Relaxed point defects in Cu2BeSnTe4 (I-4)

Each is one defect in a periodic cell, named by the atoms that it adds and removes. Nearby atoms may have rearranged, and its site needn't be the most stable one. Unless it was free, the lattice is the bulk crystal's, which may come from another functional.

Cu in place of one Te atom (Be6Cu13Sn6Te23, charge -1), relaxed in r2SCAN:
48
Lattice="3.0107 -9.032 -5.9716 3.0107 9.032 -5.9716 9.032 -3.0107 5.9716" pbc="T T T"
Cu 6.032 -2.947 -8.99
Sn 8.642 0.34 -8.717
Te 4.716 -1.424 -7.364
Te 10.557 -1.404 -7.425
Te 7.376 -4.43 -7.336
Cu 7.01 1.862 -7.258
Te 5.225 3.793 -7.011
Be 6.07 -6.019 -5.981
Cu 9.034 -2.928 -6.009
Be 5.906 0.154 -5.884
Cu 3.027 2.925 -5.887
Be 6.152 5.823 -5.857
Cu 3.021 8.927 -5.944
Te 4.515 -4.58 -4.711
Te 13.543 -1.397 -4.723
Te 7.556 -1.237 -4.683
Te 10.448 1.385 -4.681
Te 7.473 -7.422 -4.558
Te 10.449 -4.623 -4.641
Te 4.572 7.377 -4.589
Te 4.339 1.247 -4.393
Te 7.696 4.639 -4.429
Cu 2.912 -5.895 -3.333
Cu 9.008 -6.022 -3.051
Sn 11.994 -2.961 -3.002
Sn 6 -2.898 -3.024
Cu 9.013 0.064 -2.998
Cu 2.843 -0.135 -2.855
Sn 6 2.986 -2.941
Sn 12.224 2.753 -2.828
Te 10.392 -7.428 -1.399
Te 7.646 -4.535 -1.441
Te 10.354 -1.409 -1.353
Te 10.415 4.53 -1.375
Te 4.302 -1.535 -1.271
Te 7.626 1.444 -1.297
Te 1.59 1.47 -1.293
Be 8.946 -8.996 -0.075
Cu 12.044 -5.933 -0.057
Be 9.01 -3.003 0.007
Be 9.03 3.067 -0.017
Cu 6.103 -5.877 0.068
Cu 5.951 -0.023 0.056
Te 10.504 -4.406 1.341
Te 10.62 1.684 1.32
Te 7.463 -1.648 1.374
Sn 9.052 0.027 2.963
Cu 6.055 -2.928 3.096

Cu in place of one Te atom (Be6Cu13Sn6Te23, charge -3), relaxed in r2SCAN:
48
Lattice="3.0107 -9.032 -5.9716 3.0107 9.032 -5.9716 9.032 -3.0107 5.9716" pbc="T T T"
Cu 5.987 -2.954 -8.985
Sn 8.587 0.421 -8.756
Te 10.556 -1.365 -7.487
Te 4.636 -1.449 -7.359
Te 7.34 -4.419 -7.335
Te 5.179 3.828 -7.052
Cu 7.032 1.812 -7.029
Cu 8.984 -2.842 -6.06
Be 6.071 -6.022 -5.957
Be 5.826 0.213 -5.942
Cu 2.986 2.944 -5.924
Be 6.108 5.844 -5.902
Cu 3.014 8.923 -5.941
Cu 9.12 3.094 -5.784
Te 7.515 -1.014 -4.874
Te 10.377 -4.578 -4.658
Te 13.579 -1.385 -4.7
Te 7.525 -7.414 -4.598
Te 4.545 -4.619 -4.641
Te 10.496 1.331 -4.643
Te 4.547 7.336 -4.602
Te 7.673 4.658 -4.468
Te 4.277 1.283 -4.399
Cu 3.112 -6.092 -3.222
Cu 9.014 -6.014 -3.032
Sn 11.979 -2.963 -3.035
Sn 6.236 -2.918 -3.038
Cu 8.963 0.06 -3.024
Sn 5.958 3.017 -2.986
Cu 2.908 -0.159 -2.812
Sn 12.239 2.799 -2.804
Te 10.397 -7.446 -1.392
Te 10.309 -1.42 -1.392
Te 10.349 4.571 -1.37
Te 7.721 -4.658 -1.282
Te 4.368 -1.602 -1.298
Te 1.623 1.442 -1.285
Te 7.594 1.461 -1.334
Be 8.962 -9.018 -0.092
Cu 12.037 -5.99 -0.014
Be 9.06 -3.047 0.021
Cu 5.969 -0.047 0.032
Be 8.962 3.101 -0.033
Te 10.567 1.703 1.297
Te 10.573 -4.373 1.365
Te 7.502 -1.652 1.358
Cu 6.034 -2.903 3.046
Sn 9.072 0.009 2.989

Cu in place of one Te atom (Be6Cu13Sn6Te23, charge -2, atomic moments summing to 0.6 μB), relaxed in r2SCAN:
48
Lattice="3.0107 -9.032 -5.9716 3.0107 9.032 -5.9716 9.032 -3.0107 5.9716" pbc="T T T"
Cu 6.021 -2.961 -8.982
Sn 8.606 0.382 -8.72
Te 10.549 -1.391 -7.452
Te 4.694 -1.442 -7.36
Te 7.372 -4.434 -7.334
Cu 7.002 1.832 -7.157
Te 5.23 3.816 -7.007
Be 6.071 -6.02 -5.971
Cu 9.029 -2.911 -6.023
Be 5.922 0.145 -5.892
Cu 3.028 2.932 -5.906
Be 6.139 5.839 -5.867
Cu 3.02 8.928 -5.935
Te 4.511 -4.589 -4.695
Te 13.556 -1.383 -4.713
Te 7.534 -1.214 -4.712
Te 10.431 1.367 -4.705
Te 7.494 -7.415 -4.577
Te 10.434 -4.617 -4.637
Te 4.565 7.36 -4.591
Te 4.33 1.244 -4.407
Te 7.7 4.657 -4.443
Cu 2.968 -5.944 -3.288
Cu 9.006 -6.017 -3.037
Sn 12 -2.964 -3.011
Sn 6.051 -2.926 -3.019
Cu 9 0.061 -3.012
Sn 5.994 2.99 -2.97
Cu 2.858 -0.139 -2.85
Sn 12.215 2.756 -2.834
Te 10.385 -7.435 -1.39
Te 7.672 -4.559 -1.392
Te 10.349 -1.404 -1.373
Te 10.39 4.555 -1.368
Te 4.324 -1.548 -1.283
Te 7.623 1.448 -1.312
Te 1.601 1.464 -1.289
Be 8.94 -9.01 -0.083
Cu 12.033 -5.937 -0.054
Be 9.03 -3.001 0.006
Cu 5.959 -0.026 0.048
Be 9.015 3.079 -0.022
Cu 6.096 -5.883 0.083
Te 10.518 -4.384 1.341
Te 10.611 1.685 1.311
Te 7.475 -1.645 1.37
Sn 9.055 0.025 2.975
Cu 6.049 -2.915 3.083

Cu in place of one Sn atom (Be6Cu13Sn5Te24, charge -3), relaxed in r2SCAN:
48
Lattice="3.0107 -9.032 -5.9716 3.0107 9.032 -5.9716 9.032 -3.0107 5.9716" pbc="T T T"
Cu 6.01 3.012 -8.95
Cu 6.08 -3.068 -8.934
Te 7.482 -4.601 -7.435
Te 4.704 -1.57 -7.332
Te 10.662 -1.581 -7.325
Te 7.381 1.576 -7.29
Te 4.655 4.463 -7.302
Be 6.071 -5.939 -6.038
Cu 8.95 -3.064 -6.003
Cu 3.017 -3.011 -5.973
Be 12.026 -0.017 -5.968
Be 5.955 0.051 -5.898
Cu 3.049 2.949 -5.922
Cu 9.001 3.08 -5.919
Be 6.108 5.971 -5.912
Te 7.582 -7.395 -4.662
Te 10.494 -4.678 -4.661
Te 4.467 -4.674 -4.609
Te 7.577 -1.352 -4.62
Te 13.582 -1.392 -4.6
Te 10.48 1.353 -4.626
Te 4.488 7.368 -4.62
Te 4.601 1.474 -4.512
Te 7.442 4.549 -4.51
Sn 6.013 -9.007 -2.985
Cu 9.034 -6.024 -3.015
Sn 12.017 -3.06 -2.952
Sn 6.012 -2.987 -2.989
Cu 3.067 0.058 -3.04
Cu 6.015 3.011 -2.986
Cu 8.975 5.957 -3.017
Cu 8.979 0.054 -2.948
Te 7.573 1.584 -1.475
Te 10.393 -7.493 -1.367
Te 7.674 -4.568 -1.371
Te 4.359 -1.44 -1.357
Te 10.387 -1.432 -1.366
Te 1.657 1.465 -1.366
Te 10.392 4.543 -1.363
Cu 6.09 0.024 -0.069
Be 9 2.908 -0.064
Be 9.03 -2.992 -0.01
Cu 0.013 -0.014 -0.011
Te 10.607 -4.335 1.343
Te 10.616 1.652 1.343
Te 7.443 -1.684 1.358
Sn 9.047 -0.01 2.933
Sn 9.055 -6.022 2.966

Cu in place of one Sn atom (Be6Cu13Sn5Te24, charge -2, atomic moments summing to 0.8 μB), relaxed in r2SCAN:
48
Lattice="3.0107 -9.032 -5.9716 3.0107 9.032 -5.9716 9.032 -3.0107 5.9716" pbc="T T T"
Sn 9.016 0.019 -8.951
Cu 6.085 -3.072 -8.935
Te 7.503 -4.601 -7.426
Te 4.695 -1.584 -7.337
Te 10.658 -1.582 -7.323
Te 7.381 1.579 -7.292
Te 4.667 4.473 -7.315
Be 6.082 -5.966 -6.034
Cu 8.95 -3.056 -5.993
Cu 3.017 -3.014 -5.97
Be 12.02 -0.014 -5.974
Be 5.957 0.046 -5.926
Cu 3.066 2.968 -5.929
Cu 9.007 3.08 -5.924
Te 7.588 -7.41 -4.646
Te 4.477 -4.68 -4.623
Te 10.485 -4.671 -4.648
Te 7.56 -1.353 -4.619
Te 13.586 -1.38 -4.607
Te 10.472 1.359 -4.615
Te 4.486 7.364 -4.621
Te 4.598 1.46 -4.514
Te 7.448 4.553 -4.51
Cu 3.009 -6.018 -2.986
Cu 9.034 -6.028 -3.008
Sn 6.009 -2.998 -2.988
Sn 12.023 -3.042 -2.971
Cu 8.966 0.045 -2.95
Cu 3.068 0.057 -3.033
Cu 6.021 3.009 -3.002
Cu 8.971 5.961 -3.013
Te 7.548 1.582 -1.457
Te 10.392 -7.491 -1.363
Te 7.674 -4.57 -1.37
Te 4.366 -1.441 -1.362
Te 10.389 -1.416 -1.351
Te 1.655 1.459 -1.367
Te 10.391 4.553 -1.363
Cu 6.094 0.013 -0.06
Be 8.994 2.935 -0.066
Be 3.101 -3.054 0.041
Be 9.028 -2.991 -0.014
Cu 0.012 -0.011 -0.008
Te 10.61 -4.337 1.344
Te 10.607 1.642 1.343
Te 7.441 -1.686 1.363
Sn 9.04 -0.015 2.947
Sn 9.052 -6.015 2.967

Be in place of one Te atom (Be7Cu12Sn6Te23, charge +2), relaxed in r2SCAN:
48
Lattice="3.0107 -9.032 -5.9716 3.0107 9.032 -5.9716 9.032 -3.0107 5.9716" pbc="T T T"
Cu 6.027 -0.026 -11.89
Cu 6.071 -3.019 -9.017
Te 7.411 -4.476 -7.38
Te 10.595 -1.496 -7.404
Te 4.644 -1.675 -7.34
Te 4.677 4.38 -7.254
Be 6.151 -6.096 -6.034
Cu 9.045 -3.008 -6.03
Be 12.044 -0.071 -6.01
Be 5.99 6.024 -5.904
Be 5.645 -0.366 -5.621
Te 7.64 -7.477 -4.678
Te 7.59 -1.364 -4.652
Te 10.476 1.3 -4.663
Te 4.589 -4.755 -4.602
Te 10.485 -4.653 -4.646
Te 13.633 -1.381 -4.552
Te 4.373 1.328 -4.588
Te 7.524 4.573 -4.635
Te 4.535 7.497 -4.496
Cu 9.091 -6.116 -3.074
Cu 3.035 -5.909 -3.007
Sn 12.03 -3.049 -2.971
Sn 6.025 -2.949 -2.967
Cu 9.035 -0.004 -2.998
Sn 6.019 2.909 -2.952
Sn 12.009 2.955 -2.964
Cu 8.978 5.966 -2.972
Cu 2.97 -0.063 -2.938
Sn 5.884 -8.657 -2.809
Be 5.035 -6.213 -1.975
Te 7.691 -4.657 -1.483
Te 10.398 -7.548 -1.379
Te 10.33 -1.534 -1.365
Te 4.34 -1.483 -1.305
Te 1.641 1.42 -1.33
Te 7.711 1.403 -1.333
Te 10.393 4.572 -1.328
Cu 12.028 -6.148 0.007
Cu 6.118 -5.933 0.011
Cu 6.085 -0.109 -0.033
Cu 11.961 -0.05 -0.019
Be 9.038 3.012 0.005
Be 9.046 -3.096 0.074
Te 10.599 1.65 1.341
Te 10.604 -4.484 1.377
Te 7.474 -1.741 1.372
Sn 9.064 -0.045 2.956

Be in place of one Te atom (Be7Cu12Sn6Te23, charge -2), relaxed in r2SCAN:
48
Lattice="3.0107 -9.032 -5.9716 3.0107 9.032 -5.9716 9.032 -3.0107 5.9716" pbc="T T T"
Cu 6.058 -0.029 -11.854
Cu 6.021 -2.943 -8.986
Sn 8.798 0.393 -8.75
Cu 6.223 2.866 -8.757
Te 10.637 -1.51 -7.499
Te 7.381 -4.44 -7.362
Te 4.633 -1.561 -7.297
Te 4.858 4.326 -7.199
Be 7.35 1.539 -6.96
Be 11.969 -0.065 -6.065
Be 5.908 0.172 -6.058
Be 6.102 -6.034 -5.965
Cu 9.03 -2.915 -6.048
Cu 3.008 3.018 -5.963
Cu 2.997 -3.082 -5.915
Be 6.086 5.993 -5.874
Te 10.292 1.336 -4.918
Te 7.478 -1.232 -4.784
Te 10.434 -4.615 -4.652
Te 7.603 -7.422 -4.635
Te 7.655 4.588 -4.621
Te 4.52 -4.748 -4.55
Te 13.631 -1.335 -4.543
Te 4.347 1.318 -4.544
Te 4.589 7.424 -4.545
Cu 8.996 0.03 -3.108
Cu 9.052 -6.031 -3.014
Sn 6.101 -2.963 -3.04
Sn 12.04 -3.029 -2.999
Sn 12.001 2.775 -2.996
Sn 5.996 2.994 -3.026
Cu 2.96 -0.084 -2.92
Te 10.391 -7.506 -1.362
Te 7.72 -4.567 -1.375
Te 10.372 -1.408 -1.429
Te 7.684 1.463 -1.396
Te 4.401 -1.509 -1.336
Te 1.653 1.443 -1.311
Te 10.45 4.574 -1.322
Cu 5.917 -6.056 -0.245
Be 9.09 -3.012 -0.012
Cu 6.061 -0.027 -0.02
Be 9.014 3.081 -0.031
Te 7.521 -1.669 1.338
Te 10.576 1.692 1.334
Te 10.559 -4.43 1.384
Cu 6.091 -3.069 2.958
Sn 9.073 -0.008 2.986

Be in place of one Te atom (Be7Cu12Sn6Te23, charge -4), loosely relaxed in r2SCAN:
48
Lattice="3.0107 -9.032 -5.9716 3.0107 9.032 -5.9716 9.032 -3.0107 5.9716" pbc="T T T"
Cu 5.938 -2.933 -8.966
Sn 8.963 0.19 -8.702
Te 10.879 -1.659 -7.619
Te 7.311 -4.448 -7.368
Te 4.639 -1.403 -7.348
Te 4.86 4.371 -7.062
Cu 6.525 2.454 -6.644
Be 8.09 0.978 -6.55
Cu 9.142 -2.987 -6.249
Be 5.957 0.346 -6.124
Cu 3.04 -3.034 -5.982
Be 5.95 -5.988 -5.945
Cu 14.993 -2.92 -5.893
Be 5.979 6.1 -5.798
Te 7.682 -1.06 -5.203
Te 10.219 1.259 -5.079
Te 7.526 -7.415 -4.677
Te 10.426 -4.64 -4.742
Te 4.385 -4.753 -4.563
Te 13.595 -1.15 -4.589
Te 4.306 1.308 -4.564
Te 7.621 4.696 -4.573
Te 4.472 7.511 -4.486
Sn 12.052 -2.958 -3.16
Sn 6.065 -2.859 -3.193
Cu 8.99 0.022 -3.161
Cu 8.985 -6.004 -3.105
Sn 12.129 2.609 -3.121
Sn 5.935 3.036 -3.057
Cu 2.896 -0.11 -2.933
Te 10.359 -7.433 -1.453
Te 10.337 -1.437 -1.51
Te 7.624 1.443 -1.482
Te 7.633 -4.585 -1.431
Te 1.615 1.46 -1.376
Te 10.582 4.453 -1.388
Te 4.278 -1.531 -1.313
Be 8.993 -9.123 -0.187
Cu 5.862 -5.899 -0.151
Be 9.066 -3.075 -0.118
Cu 5.972 -0.02 -0.083
Be 9.002 3.058 -0.12
Cu 11.948 0.005 -0.017
Te 7.538 -1.658 1.208
Te 10.563 -4.403 1.313
Te 10.524 1.701 1.312
Cu 6.331 -3.155 2.883
Sn 9.01 0.006 2.944

Be in place of one Te atom (Be7Cu12Sn6Te23, charge +1, atomic moments summing to 0.6 μB), loosely relaxed in r2SCAN:
48
Lattice="3.0107 -9.032 -5.9716 3.0107 9.032 -5.9716 9.032 -3.0107 5.9716" pbc="T T T"
Cu 6.076 -3.048 -8.99
Sn 8.775 0.33 -8.823
Te 7.417 -4.503 -7.359
Te 10.565 -1.469 -7.432
Te 4.653 -1.662 -7.34
Te 4.709 4.4 -7.291
Be 6.156 -6.111 -5.992
Cu 9.057 -3.016 -6.04
Be 11.993 -0.054 -6.031
Cu 3.002 -3.109 -5.935
Be 6.033 6.009 -5.906
Cu 3.01 8.969 -5.93
Be 5.651 -0.37 -5.606
Te 10.412 1.319 -4.717
Te 7.636 -7.466 -4.613
Te 4.592 -4.747 -4.587
Te 10.49 -4.657 -4.646
Te 7.578 -1.394 -4.637
Te 13.588 -1.407 -4.606
Te 4.401 1.342 -4.574
Te 7.585 4.599 -4.626
Te 4.521 7.413 -4.556
Cu 2.949 -5.913 -3.091
Cu 9.111 -6.073 -3.028
Sn 12.021 -3.048 -2.964
Cu 9.036 -0.011 -3.002
Sn 6.061 2.941 -2.967
Sn 11.984 2.932 -2.996
Cu 9.006 6.014 -2.972
Sn 6.067 -3.002 -2.916
Cu 2.985 -0.063 -2.937
Be 4.819 -6.413 -1.903
Te 10.415 -7.542 -1.359
Te 7.787 -4.585 -1.399
Te 10.399 -1.466 -1.351
Te 10.386 4.56 -1.354
Te 4.372 -1.484 -1.31
Te 1.651 1.409 -1.312
Te 7.707 1.408 -1.336
Cu 6.054 -5.959 -0.132
Be 9.088 -3.03 0.048
Cu 6.077 -0.08 -0.001
Cu 12.035 -0.003 -0.009
Be 9.045 3.01 -0.003
Te 10.602 1.646 1.35
Te 10.596 -4.458 1.394
Te 7.508 -1.707 1.377
Sn 9.083 -0.04 2.982

Be in place of one Sn atom (Be7Cu12Sn5Te24, charge -2), relaxed in r2SCAN:
48
Lattice="3.0107 -9.032 -5.9716 3.0107 9.032 -5.9716 9.032 -3.0107 5.9716" pbc="T T T"
Cu 6.052 -3.073 -8.947
Te 7.53 -4.636 -7.521
Te 10.678 -1.554 -7.348
Te 4.702 -1.549 -7.312
Te 7.385 1.574 -7.296
Te 4.664 4.457 -7.307
Be 6.101 -5.974 -6.066
Cu 8.981 -3.064 -6.062
Cu 3.026 -3.011 -5.967
Be 12.035 0 -5.972
Be 5.988 0.064 -5.875
Cu 3.067 2.97 -5.894
Cu 8.984 3.051 -5.889
Be 6.072 5.944 -5.881
Te 7.592 -7.396 -4.655
Te 10.474 -4.665 -4.656
Te 4.501 -4.687 -4.641
Te 7.594 -1.384 -4.637
Te 13.585 -1.375 -4.608
Te 10.495 1.361 -4.611
Te 4.469 7.372 -4.617
Te 4.65 1.514 -4.442
Te 7.394 4.491 -4.442
Sn 6.006 -9.007 -2.995
Cu 3.017 -6.019 -2.991
Cu 9.025 -6.017 -3.002
Sn 6.017 -3.001 -2.987
Sn 12.023 -3.037 -2.964
Cu 8.981 0.039 -2.961
Cu 3.094 0.054 -3.008
Be 6.015 3.005 -2.977
Cu 8.969 5.96 -3.035
Te 7.509 1.612 -1.545
Te 10.4 -7.48 -1.367
Te 1.653 1.455 -1.369
Te 10.386 4.562 -1.368
Te 7.655 -4.579 -1.34
Te 4.354 -1.484 -1.327
Te 10.401 -1.426 -1.338
Cu 6.068 0.027 -0.089
Be 8.957 2.947 -0.094
Be 9.032 -2.999 -0.001
Cu 0.004 -0.005 -0.003
Te 7.437 -1.668 1.338
Te 10.564 1.656 1.32
Te 10.622 -4.335 1.36
Sn 9.031 -0.014 2.945
Sn 9.061 -6.014 2.983

Sn in place of one Te atom (Be6Cu12Sn7Te23, charge -2), relaxed in r2SCAN:
48
Lattice="3.0107 -9.032 -5.9716 3.0107 9.032 -5.9716 9.032 -3.0107 5.9716" pbc="T T T"
Cu 6.047 -0.032 -11.884
Cu 6.019 -3.008 -8.963
Sn 8.91 0.105 -8.819
Te 10.73 -1.584 -7.437
Te 7.367 -4.458 -7.312
Te 4.599 -1.596 -7.329
Te 4.728 4.463 -7.254
Sn 7.292 1.643 -7.155
Cu 9.041 -2.934 -6.012
Be 11.989 -0.053 -6.009
Be 5.873 0.026 -5.992
Be 6.054 -6.061 -5.941
Te 10.37 1.365 -4.766
Te 7.525 -1.236 -4.749
Te 7.578 -7.452 -4.612
Te 4.498 -4.705 -4.6
Te 10.449 -4.643 -4.646
Te 13.624 -1.339 -4.601
Te 4.369 1.337 -4.557
Te 7.63 4.665 -4.589
Te 4.531 7.363 -4.58
Cu 9.014 0.009 -3.056
Cu 3.002 -5.964 -2.962
Cu 9.043 -6.047 -3.023
Sn 6.134 -3.005 -3.031
Sn 12.045 -3.009 -3.017
Sn 12.029 2.883 -2.997
Sn 5.997 3.028 -3.014
Cu 2.99 -0.066 -2.929
Te 10.37 -7.513 -1.361
Te 10.388 -1.416 -1.411
Te 7.668 1.463 -1.392
Te 7.764 -4.58 -1.344
Te 4.415 -1.502 -1.35
Te 1.66 1.423 -1.322
Te 10.437 4.55 -1.343
Cu 6.014 -5.941 -0.073
Cu 12.011 -6.086 0.02
Be 9.111 -3.018 -0.012
Cu 6.054 -0.024 -0.017
Cu 12.039 0.008 0.004
Be 9.01 3.045 -0.025
Be 3.064 -3.008 0.055
Te 7.539 -1.671 1.323
Te 10.561 1.666 1.344
Te 10.607 -4.404 1.386
Cu 6.12 -3.03 2.956
Sn 9.057 -0.017 3.002

Sn in place of one Te atom (Be6Cu12Sn7Te23, charge -1, atomic moments summing to 0.6 μB), loosely relaxed in r2SCAN:
48
Lattice="3.0107 -9.032 -5.9716 3.0107 9.032 -5.9716 9.032 -3.0107 5.9716" pbc="T T T"
Cu 6.047 -0.038 -11.889
Cu 6.02 -3.003 -8.963
Sn 8.902 0.125 -8.86
Te 10.688 -1.558 -7.416
Te 7.386 -4.463 -7.333
Te 4.612 -1.587 -7.324
Te 4.714 4.44 -7.28
Sn 7.299 1.659 -7.143
Be 6.076 -6.057 -5.965
Cu 9.035 -2.957 -6.006
Be 5.883 0.025 -5.977
Be 12.006 -0.045 -6.025
Be 6.067 6.007 -5.93
Te 7.512 -1.303 -4.702
Te 10.427 1.367 -4.732
Te 7.592 -7.441 -4.625
Te 4.526 -4.685 -4.617
Te 10.461 -4.643 -4.642
Te 13.613 -1.362 -4.599
Te 4.373 1.338 -4.553
Te 7.617 4.665 -4.578
Te 4.532 7.356 -4.597
Cu 9.017 0.007 -3.058
Cu 9.049 -6.045 -3.017
Cu 2.998 -5.942 -3.011
Sn 6.092 -3.006 -3.007
Sn 12.042 -3.018 -3.004
Sn 12.022 2.921 -2.985
Sn 6.011 3.009 -3.008
Cu 2.976 -0.066 -2.939
Te 10.388 -7.513 -1.369
Te 7.742 -4.561 -1.364
Te 10.396 -1.424 -1.405
Te 7.68 1.453 -1.385
Te 4.405 -1.493 -1.348
Te 1.652 1.429 -1.323
Te 10.429 4.557 -1.339
Cu 6.044 -5.951 -0.05
Cu 12.016 -6.076 0.018
Be 9.088 -3.003 -0.016
Cu 6.056 -0.026 -0.017
Cu 12.039 0.003 0.003
Be 9.017 3.036 -0.02
Te 7.521 -1.671 1.336
Te 10.57 1.664 1.346
Te 10.586 -4.414 1.374
Cu 6.097 -3.02 2.984
Sn 9.059 -0.017 2.988

Sn in place of one Cu atom (Be6Cu11Sn7Te24, charge +3), relaxed in r2SCAN:
48
Lattice="3.0107 -9.032 -5.9716 3.0107 9.032 -5.9716 9.032 -3.0107 5.9716" pbc="T T T"
Cu 5.973 -3.055 -8.93
Te 7.393 -4.464 -7.331
Te 4.683 -1.583 -7.3
Te 10.666 -1.574 -7.334
Te 7.361 1.569 -7.261
Te 4.655 4.456 -7.307
Cu 3.017 -3.014 -5.97
Cu 9.023 -3.009 -5.969
Be 6.068 -5.953 -5.885
Be 6.02 -0.027 -5.927
Te 7.614 -7.374 -4.634
Te 10.459 -4.672 -4.636
Te 4.463 -4.648 -4.603
Te 7.585 -1.373 -4.61
Te 10.466 1.336 -4.631
Te 4.461 1.364 -4.627
Te 7.564 4.643 -4.63
Te 4.59 7.267 -4.463
Te 13.471 -1.238 -4.435
Cu 9.028 -6.014 -2.986
Sn 6.04 -3.017 -2.984
Cu 3.046 -0.065 -3.04
Cu 9.031 -0.007 -2.991
Sn 6.012 2.992 -2.985
Sn 6.087 -8.9 -2.895
Cu 3.073 -5.986 -2.924
Sn 11.955 -3.13 -2.88
Te 1.801 1.594 -1.54
Te 10.245 4.419 -1.525
Te 7.667 -4.575 -1.361
Te 4.393 -1.45 -1.373
Te 10.385 -1.441 -1.352
Te 7.679 1.445 -1.373
Te 10.377 -7.447 -1.338
Be 8.976 -8.999 -0.069
Be 3.082 -3.04 -0.079
Cu 6.032 -6.017 -0.006
Be 9.022 -3.013 -0.029
Cu 6.027 -0.002 -0.011
Cu 12.041 -0.012 -0.003
Be 8.974 2.942 0.079
Te 10.606 -4.353 1.303
Te 7.449 -1.677 1.31
Te 10.596 1.628 1.343
Sn 9.132 -6.094 2.871
Cu 5.964 -2.973 2.925
Sn 8.905 0.065 2.904
Sn 9.025 -2.997 5.944

Sn in place of one Cu atom (Be6Cu11Sn7Te24, charge +1), loosely relaxed in r2SCAN:
48
Lattice="3.0107 -9.032 -5.9716 3.0107 9.032 -5.9716 9.032 -3.0107 5.9716" pbc="T T T"
Sn 6.015 -0.025 -11.862
Cu 5.96 -3.088 -8.901
Te 7.429 -4.44 -7.29
Te 10.741 -1.563 -7.293
Te 4.667 -1.547 -7.34
Te 7.404 1.541 -7.347
Te 4.649 4.472 -7.259
Cu 3.021 -3.002 -5.971
Cu 9.071 -2.993 -5.957
Be 6.05 -0.003 -5.985
Be 6.08 -5.951 -5.924
Te 4.485 1.335 -4.653
Te 7.62 4.595 -4.664
Te 7.587 -7.385 -4.622
Te 10.492 -4.678 -4.641
Te 4.468 -4.646 -4.613
Te 7.591 -1.359 -4.628
Te 10.424 1.369 -4.645
Te 13.36 -1.07 -4.38
Te 4.738 7.087 -4.379
Cu 3.042 -0.059 -3.056
Cu 9.032 -6.011 -3.002
Sn 6.026 -2.985 -2.995
Cu 9.024 0.005 -2.986
Sn 6.008 3.008 -3.008
Sn 6.108 -9.029 -2.936
Cu 3.068 -5.936 -2.904
Sn 11.975 -3.031 -2.946
Te 1.848 1.663 -1.558
Te 10.173 4.352 -1.595
Te 7.668 -4.561 -1.379
Te 4.345 -1.461 -1.362
Te 7.593 1.389 -1.373
Te 10.378 -7.43 -1.34
Te 10.354 -1.452 -1.335
Be 8.958 -8.954 -0.022
Cu 6.041 -6.035 -0.042
Be 3.105 -3.083 -0.025
Be 9.007 -3.013 -0.003
Cu 5.978 -0.036 0.008
Cu 12.023 -0.03 0.016
Be 8.96 2.925 -0.02
Te 10.57 -4.378 1.333
Te 7.46 -1.654 1.344
Te 10.58 1.666 1.314
Sn 9.075 -6.1 2.919
Cu 5.95 -2.96 2.907
Sn 8.97 0.078 2.938

Sn in place of one Cu atom (Be6Cu11Sn7Te24, charge +2, atomic moments summing to 0.7 μB), relaxed in r2SCAN:
48
Lattice="3.0107 -9.032 -5.9716 3.0107 9.032 -5.9716 9.032 -3.0107 5.9716" pbc="T T T"
Cu 5.977 -3.075 -8.918
Te 7.418 -4.449 -7.312
Te 4.677 -1.571 -7.32
Te 10.699 -1.568 -7.314
Te 7.383 1.555 -7.297
Te 4.65 4.466 -7.289
Cu 3.019 -3.009 -5.972
Cu 9.045 -3.002 -5.964
Be 6.037 -0.02 -5.956
Be 6.082 -5.942 -5.902
Te 7.606 -7.377 -4.626
Te 10.47 -4.677 -4.636
Te 4.464 -4.648 -4.606
Te 7.586 -1.373 -4.617
Te 4.475 1.351 -4.647
Te 10.443 1.351 -4.635
Te 7.579 4.624 -4.643
Te 13.411 -1.161 -4.399
Te 4.654 7.196 -4.427
Cu 9.031 -6.015 -2.987
Sn 6.03 -3.007 -2.984
Cu 3.056 -0.066 -3.049
Cu 9.028 -0.006 -2.989
Sn 6.007 2.995 -2.995
Sn 6.097 -8.957 -2.914
Cu 3.069 -5.967 -2.911
Sn 11.961 -3.089 -2.905
Te 1.861 1.659 -1.57
Te 10.187 4.359 -1.573
Te 7.665 -4.569 -1.366
Te 4.378 -1.457 -1.361
Te 7.639 1.417 -1.378
Te 10.379 -7.446 -1.335
Te 10.369 -1.448 -1.341
Be 8.967 -8.981 -0.039
Cu 6.031 -6.021 -0.013
Be 3.083 -3.054 -0.048
Be 9.014 -3.013 -0.012
Cu 6.013 -0.01 -0.002
Cu 12.033 -0.016 0.003
Be 8.961 2.927 0.035
Te 10.593 -4.363 1.319
Te 7.453 -1.666 1.332
Te 10.587 1.645 1.33
Sn 9.099 -6.097 2.894
Cu 5.951 -2.972 2.918
Sn 8.942 0.069 2.922
Sn 9.025 -3.001 5.95

Sn in place of one Be atom (Be5Cu12Sn7Te24, charge +2), loosely relaxed in r2SCAN:
48
Lattice="3.0107 -9.032 -5.9716 3.0107 9.032 -5.9716 9.032 -3.0107 5.9716" pbc="T T T"
Cu 6.052 -3.082 -9.038
Te 4.485 -1.739 -7.536
Te 7.549 1.755 -7.539
Te 7.355 -4.436 -7.307
Te 10.68 -1.572 -7.325
Te 4.667 4.463 -7.333
Be 6.031 -6.031 -5.969
Cu 9.062 -3.061 -6.003
Sn 6.015 0.013 -5.987
Be 12.034 -0.011 -5.97
Be 6.02 6.008 -5.966
Te 4.484 -4.625 -4.672
Te 7.61 -7.372 -4.648
Te 10.471 -4.697 -4.642
Te 13.603 -1.361 -4.643
Te 10.49 1.332 -4.608
Te 7.594 4.659 -4.635
Te 4.454 7.366 -4.642
Te 7.763 -1.499 -4.43
Te 4.287 1.495 -4.396
Sn 6.103 -9.089 -3.079
Cu 2.966 -5.93 -3.084
Sn 11.953 -2.947 -3.08
Cu 9.036 -6.026 -2.998
Sn 12.024 3.004 -2.975
Sn 5.98 -3.077 -2.903
Cu 2.934 -0.068 -2.901
Cu 9.094 0.038 -2.898
Sn 6.089 3.1 -2.907
Te 10.353 -7.501 -1.37
Te 10.389 4.578 -1.356
Te 7.724 -4.581 -1.337
Te 4.373 -1.454 -1.32
Te 10.413 -1.464 -1.298
Te 1.629 1.464 -1.328
Te 7.681 1.458 -1.331
Cu 11.956 -6.062 0.004
Cu 6.091 -5.999 0.032
Be 9.031 -3.013 0.045
Cu 6.039 -0.003 -0.003
Cu 12.042 0.037 -0.015
Be 9.047 3.021 -0.007
Cu 12.036 6.015 0.001
Te 10.563 1.626 1.33
Te 10.58 -4.388 1.369
Te 7.466 -1.656 1.355
Cu 6.018 -3.011 2.98
Sn 9.015 -0.012 2.984
